Relaxed structures from a DFT study of these cases:
- an O vacancy with added NH near the interface of amorphous SiO2 on amorphous InGaZnO4 (model 2)
- an O vacancy near the interface of amorphous SiO2 on amorphous InGaZnO4 (model 2)

They can include metastable forms and reference structures, such as a clean host or a free molecule. Learned potentials proposed many of the starting structures, and made any amorphous part.

A periodic cell (Ga20HIn20NO149Si35Zn20), relaxed in r2SCAN:
246
Lattice="11 0 0 0 11 0 0 0 26.7144" pbc="T T T"
In 8.369 5.789 0.09
In 10.985 9.033 0.079
O 3.49 9.075 0.102
Zn 9.013 1.163 0.242
O 6.978 1.448 0.153
O 7.229 3.95 0.534
Zn 10.704 3.525 0.624
O 6.661 6.909 0.736
O 6.787 9.485 0.91
Zn 5.889 0.176 0.983
O 9.734 10.55 1.001
Ga 2.535 10.525 1.104
Zn 2.66 7.573 1.224
O 9.719 7.818 1.309
Zn 2.33 2.56 1.732
O 3.945 6.256 1.693
O 4.224 0.037 1.79
O 9.52 2.415 1.793
O 1.444 9.173 1.81
O 0.994 4.08 2.024
O 9.046 5.34 2.099
O 1.62 0.851 2.161
In 8.475 9.24 2.276
Zn 10.688 6.562 2.367
Zn 10.555 0.736 2.451
In 7.878 3.45 2.589
In 5.707 6.664 2.608
O 1.472 6.841 2.945
O 3.521 3.34 2.954
In 2.826 5.257 3.19
O 6.595 2.011 3.37
O 7.454 7.65 3.467
Ga 4.562 10.271 3.465
O 8.925 10.829 3.549
Ga 1.627 8.595 3.637
O 6.738 5.074 3.674
O 3.531 8.765 3.707
In 0.041 3.618 3.81
O 6.362 10.206 3.773
Ga 8.472 5.991 3.855
Zn 4.811 2.42 4.015
O 0.147 1.642 4.241
Zn 1.913 0.84 4.269
Ga 7.354 0.687 4.447
O 9.122 4.08 4.413
O 4.433 6.271 4.421
O 10.053 6.743 4.432
O 3.865 0.643 4.486
O 0.915 10.022 4.611
Zn 10.075 0.097 5.147
O 1.523 4.66 5.071
Zn 6.885 8.687 5.13
Ga 5.716 5.155 5.367
Ga 3.717 7.73 5.452
O 1.791 7.79 5.545
O 4.543 3.666 5.572
O 8.628 1.355 5.666
O 5.032 9.023 5.959
Ga 2.748 3.621 6.101
In 0.237 6.357 6.122
O 8.3 9.579 6.119
O 2.328 1.81 6.245
O 6.649 6.732 6.164
O 6.185 1.003 6.272
In 8.997 3.265 6.42
In 4.327 0.083 6.495
O 7.003 4.23 6.489
Ga 1.092 9.493 6.458
O 10.964 10.969 6.921
O 3.982 6.688 7.025
O 9.527 5.321 7.137
O 2.697 9.918 7.24
Zn 7.869 0.399 7.31
Ga 0.855 1.498 7.378
Zn 6.167 2.69 7.402
O 10.872 3.043 7.378
Ga 7.698 5.794 7.406
O 10.876 8.324 7.442
Zn 5.562 7.77 7.507
Ga 9.055 8.851 7.591
O 2.821 4.089 7.869
O 8.074 2.284 8.184
O 1.084 6.098 8.177
Ga 2.985 5.917 8.331
O 8.233 7.408 8.375
O 4.423 0.683 8.562
Zn 10.929 4.548 8.608
Zn 3.337 2.453 8.78
O 8.399 10.144 8.806
O 1.619 1.417 9.045
O 5.461 8.853 9.01
O 5.464 3.109 9.149
In 3.55 9.763 9.147
O 7.173 5.304 9.198
Ga 0.683 7.837 9.222
O 2.591 7.812 9.523
O 4.152 5.77 9.786
Ga 8.744 6.243 9.85
Ga 8.619 2.757 9.864
O 0.523 9.598 10.015
Zn 9.873 10.614 10.008
O 9.533 4.442 10.143
Ga 5.652 4.691 10.135
O 9.963 1.547 10.275
O 10.391 7.081 10.28
In 7.02 9.04 10.345
In 5.263 1.371 10.46
Ga 0.739 1.989 10.521
O 3.538 2.523 10.741
O 1.039 3.778 10.955
Ga 3.675 7.139 11.065
O 3.547 10.584 11.058
O 7.416 2.271 11.2
O 7.96 7.254 11.202
O 6.178 10.738 11.37
Ga 2.805 3.941 11.532
O 8.787 9.838 11.561
In 1.622 10.068 11.728
O 5.307 7.935 11.781
Zn 10.616 4.767 11.908
O 0.997 1.056 12.079
N 5.647 4.833 12.056
O 2.83 5.721 12.092
In 9.719 8.033 12.295
O 2.709 8.254 12.307
In 7.825 0.532 12.436
Zn 6.776 3.456 12.775
In 6.802 6.485 12.761
In 4.447 9.652 12.771
O 10.775 6.352 12.931
Zn 1.553 6.894 13.209
O 3.314 3.41 13.261
O 0.281 9.207 13.282
O 6.433 1.746 13.607
O 10.293 3.506 13.591
O 8.074 4.809 13.64
In 4.087 5.227 13.807
O 2.534 10.425 13.836
O 9.36 0.701 13.892
In 0.377 1.774 13.864
H 2.592 3.104 13.885
O 8.182 7.718 13.884
O 5.668 10.387 14.247
O 5.539 6.515 14.488
Si 1.242 9.761 14.493
Si 9.161 4.121 14.617
Si 5.744 0.889 14.821
O 2.56 6.387 14.932
O 1.853 2.592 15.045
O 0.34 10.953 15.229
O 4.306 1.487 15.266
Si 9.68 10.937 15.291
O 8.319 2.981 15.426
Si 8.224 8.13 15.444
O 9.018 9.525 15.476
O 1.467 8.653 15.628
O 9.909 4.921 15.834
O 4.115 8.297 15.836
Si 3.207 2.463 15.905
Si 5.42 7.343 15.882
O 3.973 3.969 16.042
Si 2.641 7.609 16.007
O 6.733 1.014 16.124
O 6.731 8.232 16.077
Si 8.056 1.847 16.539
O 9.013 7.201 16.48
O 9.333 0.853 16.554
O 5.175 6.182 16.993
Si 9.429 5.793 17.117
O 2.797 2 17.37
Si 4.679 4.686 17.354
O 2.472 7.334 17.587
O 5.931 3.814 17.837
O 8.19 5.096 17.896
O 8.047 2.442 18.033
O 10.555 6.076 18.235
O 0.607 0.75 18.341
Si 7.4 3.833 18.521
Si 1.882 1.746 18.649
O 3.644 4.727 18.578
Si 2.552 7.82 19.132
O 1.303 3.132 19.241
O 9.829 9.719 19.277
O 2.975 9.366 19.359
Si 10.806 0.01 19.55
O 2.891 1.011 19.687
Si 10.858 6.492 19.776
O 1.124 7.486 19.792
O 3.637 6.954 19.938
O 7.381 3.858 20.132
Si 3.8 5.362 20.07
O 9.902 1.096 20.362
Si 2.577 10.579 20.373
O 9.694 7.379 20.494
O 0.135 5.103 20.583
Si 9.29 8.942 20.643
O 0.982 10.497 20.553
Si 1.252 3.922 20.655
O 5.255 5.185 20.678
O 2.674 4.639 20.967
O 7.702 9.004 21.008
Si 6.482 4.42 21.363
Si 9.39 0.556 21.81
O 1.014 2.79 21.784
O 3.253 10.564 21.816
O 7.768 0.503 21.906
O 9.844 9.95 21.85
O 5.855 3.216 22.241
Si 7.233 9.983 22.246
O 7.307 5.456 22.258
O 5.645 9.845 22.32
O 10.032 1.494 22.952
Si 4.376 10.602 22.959
Si 0.459 2.238 23.188
O 4.866 1.077 23.394
O 9.59 4.973 23.406
O 8.785 7.387 23.379
Si 8.228 5.861 23.525
Si 5.295 2.611 23.613
O 7.838 9.722 23.735
O 1.375 1.2 24.046
O 3.94 3.346 24.182
O 0.459 3.476 24.21
O 0.919 5.999 24.287
O 3.794 9.861 24.263
Si 8.855 8.643 24.402
Si 10.755 4.886 24.498
O 6.45 2.811 24.747
O 3.215 7.321 24.81
O 7.52 5.618 24.927
O 10.296 9.138 24.855
Si 3.968 8.667 25.333
Si 2.04 6.363 25.399
O 5.564 8.385 25.437
Si 1.189 1.267 25.671
Si 3.452 3.513 25.715
O 8.136 8.158 25.805
O 2.736 4.945 25.916
O 10.206 4.904 26.046
O 10.771 1.845 26.2
O 2.371 2.355 26.259
O 1.502 10.808 26.278
Si 6.361 2.907 26.37
Si 6.705 8.259 26.549
O 1.292 7.143 26.601
O 4.754 3.173 26.665

A periodic cell (Ga20HIn20NO149Si35Zn20, charge +4), relaxed in r2SCAN:
246
Lattice="11 0 0 0 11 0 0 0 26.7144" pbc="T T T"
O 1.263 6.982 0.053
In 10.916 9.15 0.087
Zn 8.927 1.167 0.203
O 6.927 1.399 0.191
O 3.552 9.158 0.151
Zn 10.65 3.461 0.509
O 7.177 3.901 0.557
O 6.674 6.872 0.726
Zn 5.793 0.07 0.884
O 6.759 9.439 0.933
Ga 2.497 10.586 1.079
O 9.655 10.611 1.05
Zn 2.72 7.692 1.201
O 9.836 7.917 1.408
Zn 2.312 2.632 1.602
Zn 10.959 6.344 1.621
O 3.907 6.323 1.714
O 4.16 0.136 1.8
O 9.522 2.464 1.83
O 1.471 9.192 1.802
O 0.946 4.204 1.853
O 9.064 5.405 2.018
O 1.522 0.932 2.104
In 8.48 9.251 2.291
Zn 10.463 0.776 2.449
In 7.863 3.513 2.599
In 5.703 6.7 2.572
O 3.318 3.36 3.035
O 1.265 6.782 3.048
In 2.769 5.341 3.178
O 7.391 7.729 3.442
Ga 4.447 10.295 3.437
O 6.551 2.122 3.47
In 0.065 3.604 3.619
O 6.774 5.149 3.642
Ga 1.483 8.548 3.607
O 8.819 10.878 3.608
Ga 8.575 6.153 3.708
O 3.42 8.796 3.788
Zn 4.703 2.427 3.922
O 6.216 10.23 3.854
Zn 1.807 0.757 4.097
O 0.139 1.698 4.342
O 9.222 4.162 4.333
Ga 7.255 0.707 4.45
O 4.389 6.281 4.42
O 3.709 0.67 4.469
O 0.78 9.998 4.569
O 9.704 7.007 4.824
O 1.438 4.635 5.086
Zn 6.788 8.689 5.118
Zn 10.007 0.169 5.156
Ga 5.729 5.177 5.272
Ga 3.633 7.722 5.462
O 4.542 3.679 5.613
O 1.699 7.796 5.598
O 8.515 1.375 5.772
In 0.157 6.317 6.045
Ga 2.709 3.7 6.113
O 4.951 8.975 6.115
O 6.051 0.949 6.226
In 9.071 3.29 6.242
O 6.539 6.682 6.211
O 8.09 9.601 6.235
In 4.206 0.028 6.43
O 7.056 4.155 6.403
Ga 0.955 9.457 6.411
O 2.457 1.868 6.553
O 10.902 10.972 6.917
Zn 5.918 2.724 6.975
O 3.856 6.654 7.04
O 9.471 5.196 7.199
O 2.536 9.991 7.223
Zn 7.718 0.326 7.304
Ga 7.679 5.727 7.324
Ga 0.837 1.427 7.444
O 10.733 8.382 7.506
O 10.672 2.842 7.601
Zn 5.453 7.663 7.57
Ga 8.905 8.767 7.605
O 2.635 4.162 7.9
O 0.874 6.122 8.121
Ga 2.748 6.003 8.307
O 8.085 7.301 8.406
Zn 3.266 2.315 8.488
O 4.476 0.414 8.641
O 7.588 1.883 8.618
Zn 10.927 4.494 8.572
O 5.061 3.016 8.781
O 8.218 10.001 8.904
In 3.414 9.661 9.049
O 1.721 1.35 9.144
O 7.028 5.138 9.134
Ga 0.495 7.821 9.196
O 2.401 7.742 9.404
O 5.155 8.327 9.367
Ga 5.387 4.59 9.658
Ga 8.604 6.114 9.849
In 5.918 1.351 9.895
Ga 8.674 2.652 9.915
O 3.912 5.721 9.856
Zn 9.699 10.594 10.043
O 9.459 4.372 10.146
O 0.346 9.56 10.132
O 10.071 1.51 10.26
O 10.22 7.037 10.271
In 6.954 8.89 10.371
Ga 0.786 2.138 10.487
O 1.173 3.982 10.692
Ga 3.852 7.47 10.848
O 7.772 7.028 11.239
O 3.318 9.457 11.163
O 7.484 2.259 11.314
O 6.013 10.703 11.276
N 4.716 3.949 11.454
Ga 2.774 4.682 11.455
O 4.648 2.478 11.574
O 8.641 9.712 11.59
In 1.47 10.24 11.702
Zn 10.597 4.775 11.794
O 1.286 1.281 12.037
O 5.329 7.926 12.08
O 2.866 6.444 12.152
In 9.677 7.967 12.223
H 5.1 2.248 12.456
In 7.573 0.345 12.573
O 5.351 4.493 12.593
In 4.612 9.775 12.834
Zn 7.171 3.396 12.909
O 10.699 6.303 12.888
In 6.778 6.564 12.998
O 2.475 3.987 13.169
O 0.645 8.911 13.242
Zn 1.375 6.885 13.441
O 10.376 3.593 13.511
O 8.155 4.918 13.504
O 6.174 1.924 13.593
O 9.158 0.765 13.707
In 1.101 2.437 13.732
O 2.708 10.348 13.658
O 8.269 7.769 13.895
O 5.943 10.539 14.198
In 3.762 5.139 14.266
Si 1.382 9.83 14.44
Si 9.284 4.261 14.55
O 5.475 6.344 14.588
O 0.392 0.078 14.757
Si 5.802 1.021 14.907
Si 9.756 0.106 15.035
O 2.406 6.571 15.095
O 8.342 3.148 15.28
O 4.314 1.43 15.377
Si 8.348 8.266 15.448
O 9.134 9.666 15.374
O 1.892 2.608 15.516
O 9.964 5.093 15.76
O 4.213 8.327 15.776
O 1.638 8.977 15.759
Si 5.491 7.336 15.916
O 6.801 8.244 15.969
O 6.875 1.19 16.094
O 4.099 3.989 16.123
Si 2.699 7.815 16.139
Si 3.321 2.447 16.159
O 9.534 1.051 16.314
Si 8.243 2.007 16.442
O 9.142 7.364 16.492
Si 9.523 5.928 17.115
O 5.244 6.257 17.087
Si 4.798 4.747 17.473
O 3.127 2.011 17.663
O 2.606 7.514 17.687
O 8.273 2.6 17.926
O 6.059 3.865 17.866
O 8.267 5.226 17.855
O 10.668 6.162 18.212
O 0.742 0.799 18.395
Si 7.553 3.923 18.512
O 3.695 4.793 18.615
Si 1.997 1.793 18.801
O 1.376 3.205 19.267
Si 2.644 7.915 19.271
O 9.866 9.783 19.253
O 3.065 9.45 19.505
Si 10.858 0.057 19.562
Si 10.919 6.566 19.782
O 1.196 7.544 19.847
O 2.9 1.093 19.945
O 3.72 6.999 20.026
O 7.514 3.893 20.114
Si 3.846 5.403 20.132
O 9.93 1.144 20.349
O 9.728 7.44 20.454
Si 2.576 10.622 20.529
O 5.322 5.144 20.641
O 0.165 5.169 20.577
Si 9.305 8.999 20.613
O 0.979 10.502 20.602
Si 1.281 3.995 20.679
O 2.706 4.7 21.017
O 7.713 9.031 20.973
Si 6.576 4.44 21.336
Si 9.376 0.603 21.786
O 1.003 2.873 21.806
O 9.83 9.998 21.841
O 7.755 0.528 21.886
O 3.184 10.542 21.993
O 7.373 5.543 22.17
Si 7.232 10 22.213
O 5.982 3.255 22.262
O 5.639 9.848 22.297
O 9.995 1.554 22.935
Si 4.417 10.617 23.002
Si 0.425 2.277 23.175
O 4.936 1.096 23.378
O 9.594 4.981 23.397
O 8.859 7.411 23.393
Si 8.249 5.904 23.468
Si 5.359 2.626 23.593
O 7.812 9.721 23.72
O 1.331 1.205 24.014
O 3.979 3.341 24.156
O 0.445 3.481 24.257
O 0.906 6.024 24.353
Si 8.857 8.68 24.393
O 3.885 9.925 24.361
Si 10.745 4.902 24.491
O 6.466 2.805 24.782
O 7.462 5.633 24.829
O 3.13 7.384 24.941
O 10.275 9.235 24.871
Si 3.989 8.694 25.374
Si 2.027 6.324 25.474
O 5.56 8.313 25.461
Si 1.137 1.252 25.622
Si 3.449 3.476 25.668
O 8.162 8.16 25.814
O 2.762 4.913 25.916
O 10.17 4.933 26.049
O 10.706 1.793 26.179
O 2.326 2.34 26.227
O 1.456 10.799 26.262
Si 6.312 2.849 26.387
Si 6.726 8.229 26.542
O 4.704 3.102 26.679
In 8.254 5.68 26.699

A periodic cell (Ga20HIn20NO149Si35Zn20, charge +4), relaxed in r2SCAN:
246
Lattice="11 0 0 0 11 0 0 0 26.7144" pbc="T T T"
O 1.263 6.98 0.055
O 3.551 9.163 0.147
In 10.916 9.152 0.086
Zn 8.926 1.169 0.204
O 6.926 1.4 0.2
Zn 10.65 3.461 0.512
O 7.174 3.903 0.561
O 6.679 6.874 0.727
Zn 5.791 0.069 0.886
O 6.758 9.439 0.935
O 9.655 10.613 1.049
Ga 2.495 10.589 1.079
Zn 2.72 7.698 1.198
O 9.838 7.918 1.407
Zn 2.309 2.638 1.605
Zn 10.961 6.346 1.625
O 3.906 6.33 1.716
O 4.157 0.138 1.802
O 9.52 2.467 1.832
O 1.472 9.194 1.804
O 0.943 4.21 1.857
O 9.065 5.407 2.021
O 1.52 0.936 2.103
In 8.481 9.252 2.289
Zn 10.463 0.78 2.447
In 7.863 3.518 2.601
In 5.704 6.706 2.571
O 3.313 3.367 3.039
O 1.263 6.787 3.056
In 2.769 5.348 3.181
O 7.39 7.735 3.443
Ga 4.444 10.303 3.441
O 6.546 2.13 3.469
In 0.063 3.613 3.625
O 6.771 5.155 3.644
Ga 1.48 8.555 3.609
O 8.818 10.88 3.605
Ga 8.573 6.157 3.71
O 3.415 8.805 3.794
Zn 4.7 2.436 3.927
O 6.213 10.237 3.856
Zn 1.805 0.763 4.096
O 0.141 1.706 4.344
O 9.22 4.169 4.34
Ga 7.254 0.714 4.442
O 4.385 6.29 4.423
O 3.705 0.679 4.473
O 0.776 10.006 4.57
O 9.701 7.015 4.825
O 1.435 4.643 5.095
Zn 6.788 8.696 5.12
Zn 10.007 0.18 5.152
Ga 5.725 5.187 5.272
Ga 3.63 7.734 5.464
O 4.54 3.688 5.617
O 1.694 7.807 5.605
O 8.513 1.386 5.758
In 0.152 6.325 6.046
Ga 2.709 3.713 6.122
O 4.948 8.988 6.117
O 6.046 0.958 6.229
O 6.532 6.695 6.21
O 8.087 9.61 6.242
In 9.062 3.299 6.25
In 4.203 0.037 6.433
O 7.049 4.167 6.405
Ga 0.95 9.47 6.415
O 2.455 1.882 6.565
O 10.899 10.988 6.916
Zn 5.917 2.732 6.978
O 3.851 6.674 7.045
O 9.461 5.207 7.205
O 2.53 10.005 7.229
Zn 7.722 0.334 7.291
Ga 7.669 5.74 7.324
Ga 0.832 1.443 7.448
O 10.725 8.401 7.515
O 10.662 2.853 7.616
Zn 5.452 7.679 7.575
Ga 8.897 8.782 7.619
O 2.647 4.179 7.909
O 0.864 6.134 8.124
Ga 2.735 6.027 8.303
O 8.07 7.314 8.406
Zn 3.264 2.323 8.498
O 7.603 1.897 8.586
Zn 10.911 4.511 8.584
O 4.47 0.421 8.651
O 5.066 3.011 8.795
O 8.208 10.015 8.918
O 7 5.158 9.134
In 3.405 9.67 9.056
O 1.708 1.37 9.152
Ga 0.48 7.84 9.204
O 2.381 7.762 9.415
O 5.147 8.342 9.372
Ga 5.358 4.606 9.643
In 5.944 1.329 9.876
Ga 8.659 2.669 9.907
O 3.887 5.751 9.852
Ga 8.583 6.132 9.851
O 9.434 4.389 10.148
Zn 9.684 10.609 10.066
O 0.334 9.579 10.151
O 10.051 1.531 10.305
O 10.198 7.059 10.268
In 6.939 8.903 10.392
Ga 0.773 2.152 10.497
O 1.139 4.005 10.691
Ga 3.842 7.489 10.862
O 7.758 7.036 11.249
O 3.317 9.47 11.175
O 7.423 2.276 11.264
O 6.015 10.714 11.291
N 4.668 4.006 11.44
Ga 2.728 4.732 11.436
O 4.58 2.583 11.579
O 8.626 9.721 11.605
In 1.467 10.245 11.718
Zn 10.545 4.773 11.811
O 1.339 1.302 12.038
O 5.316 7.927 12.088
O 2.837 6.456 12.173
In 9.656 7.975 12.228
H 3.893 2.461 12.269
In 7.591 0.385 12.592
O 5.333 4.547 12.585
In 4.627 9.789 12.849
Zn 7.023 3.393 12.875
O 10.693 6.314 12.878
In 6.764 6.548 13.005
O 2.557 3.871 13.113
O 0.646 8.925 13.264
O 10.35 3.591 13.518
O 8.103 4.866 13.506
Zn 1.348 6.917 13.465
O 9.255 0.732 13.671
O 6.378 1.837 13.679
O 2.718 10.355 13.671
In 1.048 2.417 13.758
O 8.267 7.739 13.904
In 3.746 5.127 14.256
O 5.928 10.489 14.258
Si 1.401 9.832 14.461
Si 9.23 4.228 14.559
O 5.46 6.337 14.598
O 0.428 0.085 14.805
Si 5.85 0.983 14.947
Si 9.779 0.092 15.037
O 2.395 6.551 15.095
O 4.352 1.469 15.332
O 8.339 3.115 15.334
O 9.145 9.65 15.352
O 1.922 2.653 15.495
Si 8.349 8.256 15.451
O 9.926 5.095 15.739
O 4.209 8.305 15.797
O 1.645 8.957 15.767
Si 5.495 7.325 15.927
O 6.803 8.237 15.971
Si 3.348 2.454 16.139
O 4.119 3.997 16.122
Si 2.698 7.789 16.149
O 6.869 1.131 16.193
O 9.533 1.02 16.322
Si 8.239 1.969 16.487
O 9.139 7.365 16.509
Si 9.516 5.918 17.11
O 5.273 6.249 17.106
Si 4.821 4.739 17.478
O 3.136 1.983 17.632
O 2.597 7.478 17.694
O 6.073 3.844 17.874
O 8.273 5.21 17.865
O 8.294 2.576 17.966
O 10.674 6.146 18.199
O 0.752 0.779 18.381
Si 7.566 3.906 18.527
O 3.709 4.776 18.613
Si 2.011 1.771 18.779
O 9.878 9.766 19.247
O 1.392 3.183 19.251
Si 2.642 7.892 19.275
O 3.067 9.427 19.5
Si 10.868 0.042 19.552
Si 10.918 6.545 19.772
O 2.919 1.071 19.919
O 1.194 7.523 19.852
O 3.72 6.98 20.03
O 7.524 3.89 20.13
Si 3.85 5.384 20.131
O 9.94 1.13 20.337
O 9.727 7.421 20.443
Si 2.587 10.608 20.518
O 0.164 5.143 20.559
O 5.323 5.129 20.646
Si 9.311 8.982 20.605
O 0.989 10.495 20.595
Si 1.285 3.973 20.664
O 2.706 4.68 21.01
O 7.72 9.018 20.967
Si 6.58 4.436 21.345
Si 9.384 0.589 21.774
O 1.007 2.852 21.793
O 9.837 9.984 21.832
O 7.763 0.518 21.871
O 3.194 10.54 21.983
O 7.367 5.547 22.178
Si 7.238 9.992 22.203
O 5.991 3.249 22.272
O 5.646 9.843 22.291
O 10 1.541 22.925
Si 4.423 10.612 22.996
Si 0.428 2.267 23.166
O 4.943 1.089 23.38
O 9.591 4.978 23.396
O 8.865 7.409 23.396
Si 8.25 5.905 23.471
Si 5.362 2.619 23.598
O 7.817 9.719 23.712
O 1.333 1.2 24.014
O 3.98 3.333 24.159
O 0.445 3.476 24.243
O 0.906 6.019 24.354
Si 8.86 8.681 24.391
O 3.887 9.918 24.351
Si 10.745 4.896 24.487
O 6.466 2.801 24.79
O 7.464 5.636 24.834
O 3.128 7.381 24.944
O 10.278 9.238 24.87
Si 3.988 8.693 25.371
Si 2.026 6.321 25.475
O 5.559 8.311 25.463
Si 1.135 1.253 25.621
Si 3.449 3.473 25.67
O 8.163 8.167 25.813
O 2.763 4.911 25.917
O 10.171 4.925 26.046
O 10.704 1.795 26.178
O 2.324 2.34 26.229
O 1.453 10.8 26.264
Si 6.311 2.849 26.394
Si 6.727 8.23 26.542
O 4.701 3.1 26.684
In 8.258 5.679 26.702

A periodic cell (Ga20HIn20NO149Si35Zn20, charge +4), relaxed in r2SCAN:
246
Lattice="11 0 0 0 11 0 0 0 26.7144" pbc="T T T"
In 8.277 5.695 0.001
O 1.28 6.978 0.054
In 10.93 9.14 0.067
O 3.548 9.159 0.129
Zn 8.944 1.158 0.196
O 6.946 1.406 0.188
Zn 10.662 3.457 0.509
O 7.188 3.91 0.563
O 6.681 6.883 0.719
Zn 5.81 0.086 0.893
O 6.764 9.445 0.936
O 9.673 10.599 1.038
Ga 2.505 10.579 1.076
Zn 2.74 7.693 1.191
O 9.842 7.895 1.37
Zn 2.322 2.623 1.608
Zn 10.98 6.34 1.626
O 3.915 6.326 1.726
O 4.173 0.113 1.803
O 9.538 2.457 1.833
O 1.492 9.18 1.81
O 0.959 4.197 1.857
O 9.084 5.396 2.025
O 1.535 0.921 2.105
In 8.496 9.231 2.272
Zn 10.474 0.76 2.445
In 7.871 3.502 2.596
In 5.717 6.697 2.57
O 3.337 3.354 3.033
O 1.266 6.772 3.071
In 2.775 5.332 3.185
O 6.555 2.094 3.438
O 7.412 7.716 3.433
Ga 4.458 10.274 3.441
In 0.065 3.584 3.614
O 6.776 5.137 3.627
Ga 1.514 8.536 3.617
O 8.834 10.854 3.59
Ga 8.587 6.137 3.714
O 3.44 8.777 3.817
Zn 4.714 2.408 3.928
O 6.222 10.203 3.878
Zn 1.817 0.74 4.104
O 0.148 1.677 4.337
O 9.227 4.149 4.336
Ga 7.269 0.691 4.424
O 4.385 6.263 4.439
O 3.718 0.652 4.47
O 0.797 9.973 4.585
O 9.704 6.988 4.847
O 1.444 4.613 5.087
Zn 6.809 8.662 5.129
Zn 10.019 0.142 5.151
Ga 5.736 5.158 5.26
Ga 3.651 7.692 5.504
O 4.553 3.657 5.614
O 1.725 7.772 5.632
O 8.529 1.365 5.732
In 0.176 6.293 6.046
Ga 2.72 3.676 6.106
O 6.054 0.955 6.212
In 9.074 3.271 6.247
O 6.556 6.694 6.163
O 4.96 8.95 6.161
O 8.125 9.602 6.221
In 4.222 0.012 6.43
O 7.067 4.159 6.369
Ga 0.968 9.44 6.43
O 2.462 1.848 6.548
O 10.914 10.964 6.921
Zn 5.945 2.729 6.989
O 3.893 6.604 7.097
O 9.485 5.182 7.197
O 2.545 9.981 7.241
Zn 7.719 0.312 7.258
Ga 7.702 5.746 7.269
Ga 0.85 1.419 7.456
O 10.749 8.372 7.529
O 10.665 2.824 7.63
Zn 5.494 7.622 7.594
Ga 8.926 8.786 7.613
O 2.651 4.13 7.895
O 0.886 6.094 8.132
Ga 2.759 5.95 8.341
O 8.091 7.323 8.37
O 7.616 1.911 8.511
Zn 3.308 2.311 8.492
O 4.519 0.374 8.632
Zn 10.901 4.49 8.603
O 5.1 2.996 8.823
O 8.188 10.009 8.911
O 6.977 5.224 9.028
In 3.434 9.628 9.048
O 1.766 1.35 9.143
Ga 0.494 7.768 9.216
O 2.428 7.674 9.427
O 5.131 8.246 9.406
Ga 5.443 4.57 9.715
In 5.988 1.301 9.846
Ga 8.741 2.568 9.823
Ga 8.544 6.111 9.821
O 3.813 5.503 10.026
O 9.364 4.336 10.146
Zn 9.688 10.551 10.054
O 10.139 1.453 10.195
O 0.324 9.495 10.16
O 10.193 6.97 10.264
In 6.917 8.879 10.391
Ga 0.817 2.143 10.47
O 1.065 4.014 10.66
Ga 3.816 7.499 10.919
O 7.6 2.015 11.214
O 7.724 7.015 11.233
O 3.282 9.496 11.152
O 5.975 10.691 11.268
Ga 2.592 4.856 11.421
O 4.779 2.875 11.606
N 5.691 4.019 11.592
O 8.617 9.687 11.594
In 1.43 10.235 11.714
Zn 10.479 4.786 11.79
O 1.317 1.296 12.026
O 2.679 6.585 12.144
O 5.279 7.978 12.12
In 9.605 7.933 12.222
O 5.145 5.051 12.415
H 5.054 2.427 12.464
In 7.55 0.296 12.599
Zn 7.319 3.355 12.656
In 4.576 9.826 12.839
O 10.649 6.305 12.901
O 2.55 4.004 13.046
In 6.703 6.525 13.008
O 0.593 8.958 13.286
O 10.372 3.597 13.502
O 8.146 4.872 13.474
Zn 1.272 6.971 13.52
O 6.234 2.043 13.569
O 9.143 0.775 13.712
In 1.116 2.477 13.694
O 2.679 10.372 13.67
O 8.204 7.737 13.9
In 3.73 5.213 14.24
O 5.919 10.65 14.162
Si 9.273 4.261 14.548
Si 1.353 9.876 14.468
O 5.415 6.43 14.643
O 0.385 0.143 14.784
Si 5.798 1.149 14.857
Si 9.737 0.113 15.038
O 2.377 6.627 15.105
O 4.291 1.567 15.276
O 8.394 3.156 15.338
O 9.16 9.638 15.31
O 1.917 2.837 15.445
Si 8.312 8.276 15.438
O 9.958 5.147 15.722
O 4.175 8.398 15.839
O 1.603 9.023 15.79
Si 5.464 7.418 15.959
O 6.769 8.341 15.968
O 6.818 1.259 16.096
Si 3.323 2.566 16.113
O 4.122 4.089 16.118
Si 2.666 7.861 16.168
O 9.465 0.994 16.351
Si 8.218 2.008 16.47
O 9.072 7.373 16.509
Si 9.525 5.946 17.101
O 5.269 6.346 17.15
Si 4.821 4.823 17.482
O 3.086 2.039 17.58
O 2.566 7.522 17.709
O 6.072 3.92 17.862
O 8.316 5.204 17.874
O 8.242 2.577 17.964
O 10.687 6.211 18.179
O 0.732 0.819 18.364
Si 7.559 3.928 18.526
O 3.708 4.819 18.617
Si 1.992 1.812 18.752
O 1.376 3.218 19.243
O 9.884 9.794 19.237
Si 2.632 7.926 19.291
Si 10.859 0.081 19.543
O 3.061 9.46 19.511
Si 10.913 6.579 19.764
O 2.925 1.109 19.869
O 1.189 7.554 19.88
O 3.716 7.014 20.038
O 7.504 3.908 20.128
Si 3.84 5.417 20.14
O 9.92 1.159 20.329
O 9.713 7.447 20.428
O 0.143 5.168 20.541
Si 2.588 10.662 20.504
Si 9.307 9.011 20.59
O 0.99 10.56 20.59
Si 1.268 4.002 20.658
O 5.305 5.151 20.673
O 7.715 9.048 20.949
O 2.685 4.715 21.006
Si 6.566 4.443 21.351
Si 9.378 0.612 21.768
O 0.997 2.877 21.787
O 9.835 10.007 21.819
O 7.757 0.539 21.872
O 3.204 10.625 21.966
O 7.36 5.54 22.195
Si 7.234 10.01 22.193
O 5.981 3.242 22.264
O 5.641 9.857 22.277
O 10.002 1.554 22.922
Si 4.424 10.627 22.991
Si 0.431 2.278 23.161
O 4.969 1.082 23.425
O 9.598 4.988 23.4
O 8.859 7.417 23.388
Si 8.253 5.91 23.478
Si 5.373 2.622 23.604
O 7.817 9.73 23.699
O 1.337 1.207 24.006
O 3.988 3.333 24.16
O 0.45 3.48 24.246
O 3.863 9.897 24.318
O 0.916 6.019 24.354
Si 8.859 8.692 24.379
Si 10.752 4.899 24.491
O 6.484 2.827 24.786
O 7.479 5.649 24.85
O 3.149 7.363 24.939
O 10.282 9.242 24.854
Si 3.991 8.689 25.355
Si 2.04 6.312 25.474
O 5.566 8.332 25.452
Si 1.144 1.248 25.614
Si 3.459 3.466 25.672
O 8.165 8.188 25.805
O 2.769 4.901 25.923
O 10.183 4.927 26.051
O 10.715 1.792 26.174
O 2.337 2.329 26.227
O 1.459 10.795 26.259
Si 6.328 2.858 26.39
Si 6.73 8.242 26.535
O 4.716 3.095 26.682
